Relaxed surfaces of AgGaTeS (Cc)

Miller indices refer to the conventional cell with roughly a = 8.6 Å, b = 8.7 Å, c = 7.0 Å, beta = 125.9°. A slab's termination, or an adsorbate's site, needn't be the most stable one. Unless it was free, the lattice is the bulk crystal's, which may come from another functional.

A (010) slab (6 Ag, 6 Ga, 6 S and 6 Te atoms), relaxed in r2SCAN+rVV10:
24
Lattice="6.8703 0 0 -1.8828 6.9058 0 0 0 25.5432" pbc="T T F"
Te 2.564 1.198 6.789
S 4.855 4.338 7.688
Ag -1.362 6.787 7.965
Ga 2.849 3.334 8.068
S 1.387 4.512 9.342
Ag 3.085 0.318 9.374
Ga -0.777 3.699 9.496
Te 5.781 1.123 9.774
Ag 2.456 3.457 11.408
Te 4.991 4.556 11.713
S 2.284 0.929 11.768
Ga 0.075 0.258 11.931
Ga 3.511 0.258 13.612
S 5.719 0.929 13.776
Te 1.556 4.556 13.83
Ag 5.891 3.457 14.135
Te 2.346 1.123 15.769
Ga 2.658 3.699 16.048
Ag 6.521 0.318 16.169
S 4.822 4.512 16.202
Ga -0.587 3.334 17.475
Ag 2.073 6.787 17.578
S 1.42 4.338 17.856
Te 5.999 1.198 18.754

A (010) slab (6 Ag, 6 Ga, 6 S and 6 Te atoms), relaxed in r2SCAN+rVV10:
24
Lattice="6.8703 0 0 -1.8828 6.9058 0 0 0 25.4557" pbc="T T F"
S 5.752 1.072 6.941
Te 1.682 4.511 7.31
Ga 4.058 0.091 7.868
Ag -0.761 3.256 8.027
Ag 6.651 0.108 9.066
Te 2.379 1.073 9.537
Ga 2.591 3.694 9.601
S 4.774 4.497 9.745
S 1.362 4.427 11.435
Ga -0.848 3.768 11.56
Te 5.908 1.149 11.665
Ag 3.375 0.026 11.95
Ag 2.434 3.479 13.505
Te 4.967 4.602 13.79
Ga 0.094 0.315 13.895
S 2.304 0.974 14.02
S 5.715 1.044 15.711
Ga 3.533 0.242 15.855
Te 1.437 4.526 15.918
Ag 5.71 3.561 16.389
Ag -1.702 6.709 17.429
Ga 3.116 3.544 17.588
Te 2.623 1.058 18.146
S 4.811 4.525 18.515

A (110) slab (6 Ag, 6 Ga, 6 S and 6 Te atoms), relaxed in r2SCAN+rVV10 with the first 10 atoms held:
24
Lattice="6.0329 0 0 -2.84 6.2559 0 0 0 29.7583" pbc="T T F"
Te 2.291 5.875 11.816
Ag 4.103 3.908 12.571
Te 2.12 2.024 13.228
Ag 0.843 6.2 14.204
S -0.749 4.323 14.78
Ga 0.6 2.521 15.277
S 5.456 0.629 15.887
Ga -2.158 5.042 16.464
Te 2.273 3.127 17.187
Ag 4.084 1.16 17.942
Te 1.674 4.591 7.506
Ag -2.299 6.018 8.222
Ag 3.472 3.202 9.057
S 2.233 0.904 9.466
Ga 0.716 5.228 9.811
S -0.547 3.385 10.519
Ga 0.705 1.526 11.095
Te -0.744 5.532 18.603
Ag 0.953 3.57 19.635
S -0.67 1.644 20.089
Ga -2.221 6.01 20.696
Ga 3.499 2.155 21.242
S 2.599 4.196 21.431
Te 2.272 0.399 22.581

A (11-1) slab (6 Ag, 6 Ga, 6 S and 6 Te atoms), relaxed in r2SCAN+rVV10 with the first 10 atoms held:
24
Lattice="6.0329 0 0 -2.8587 6.4155 0 0 0 29.0789" pbc="T T F"
Te -0.902 2.972 11.404
Ag 3.683 5.15 12.437
S 2.282 0.517 12.785
Ag 0.91 2.529 13.464
S 2.091 4.605 14.324
Ga 0.682 6.408 14.643
Te 4.96 2.049 15.4
Ga 3.44 4.036 16.104
Te -0.92 5.967 16.641
Ag 0.49 1.728 17.675
S -0.304 3.921 7.347
Ag 3.803 2.702 7.975
Ag -1.716 5.624 8.477
S 2.034 1.562 9.096
Ga 0.615 3.426 9.322
Te 2.111 5.466 10.117
Ga 3.461 1.044 10.859
S 2.289 3.498 18.03
Ag 0.703 5.306 18.782
S 4.797 1.089 19.408
Ga 3.54 3.011 19.923
Ga 0.64 0.736 20.562
Te -1.016 4.921 20.908
Te 1.861 2.541 21.833

A (20-1) slab (6 Ag, 6 Ga, 6 S and 6 Te atoms), relaxed in r2SCAN+rVV10 with the first 8 atoms held:
24
Lattice="7.0236 0 0 -1.8256 6.7822 0 0 0 25.3581" pbc="T T F"
Te 2.308 5.029 11.456
Ga 4.742 5.942 11.455
S 6.567 1.459 11.68
Ag 1.939 2.26 11.775
Ga 5.576 2.3 13.583
Te -1.199 4.887 13.584
S 3.355 1.702 13.807
Ag 1.379 5.963 13.903
Te 6.532 1.818 6.694
S 1.958 4.995 7.494
Ga 1.485 2.809 7.841
Ag 4.224 6.227 7.939
Ag 5.97 2.476 9.329
Ga 0.976 5.862 9.349
Te 3.189 1.647 9.373
S -1.202 5.138 9.582
Te -0.078 1.472 15.621
Ga 2.321 2.503 15.723
S 2.449 4.828 15.94
Ag 4.996 5.482 16.23
Ga 0.929 5.78 17.32
Ag 5.52 2.82 17.478
Te 3.165 1.488 17.98
S -0.8 4.99 18.365

A (221) slab (10 Ag, 10 Ga, 10 S and 10 Te atoms), relaxed in r2SCAN+rVV10 with the first 8 atoms held:
40
Lattice="6.0329 0 0 0.3717 16.1767 0 0 0 23.0384" pbc="T T F"
Te 2.31 8.655 11.401
Ga 3.912 10.7 11.354
S 2.654 12.63 11.422
Te 2.139 4.554 11.454
Ag 4.121 6.549 11.46
Ga 3.83 14.618 11.474
S 2.11 0.306 11.604
Ag 3.701 2.268 11.684
Te 2.185 13.092 6.739
Te 1.878 8.806 7.024
S 2.21 0.882 7.135
S 2.098 4.619 7.507
Ga 3.383 15.013 7.745
Ag 3.414 10.923 7.922
Ga 3.134 2.714 7.992
Ag 3.402 6.819 8.027
Ag 0.95 0.472 9.348
Ga 0.694 4.866 9.296
Ga 0.692 8.753 9.258
Ag 1.216 12.426 9.269
Te 5.348 14.689 9.348
Te 5.251 2.681 9.37
S 5.481 6.747 9.365
S 5.338 10.62 9.533
S 5.521 2.4 13.434
Te 5.36 10.497 13.534
Te 5.475 14.58 13.515
Ga 0.768 0.422 13.58
Ga 0.638 4.35 13.577
S 5.404 6.336 13.635
Ag 1.399 12.565 13.621
Ag 1.026 8.297 13.847
Ga 3.521 6.489 14.832
Ag 3.542 2.145 14.851
Ga 3.357 10.377 15.086
Ag 3.33 14.11 15.228
Te 2.202 4.485 15.67
S 2.687 8.317 15.794
Te 1.839 0.336 15.879
S 2.238 11.995 15.94
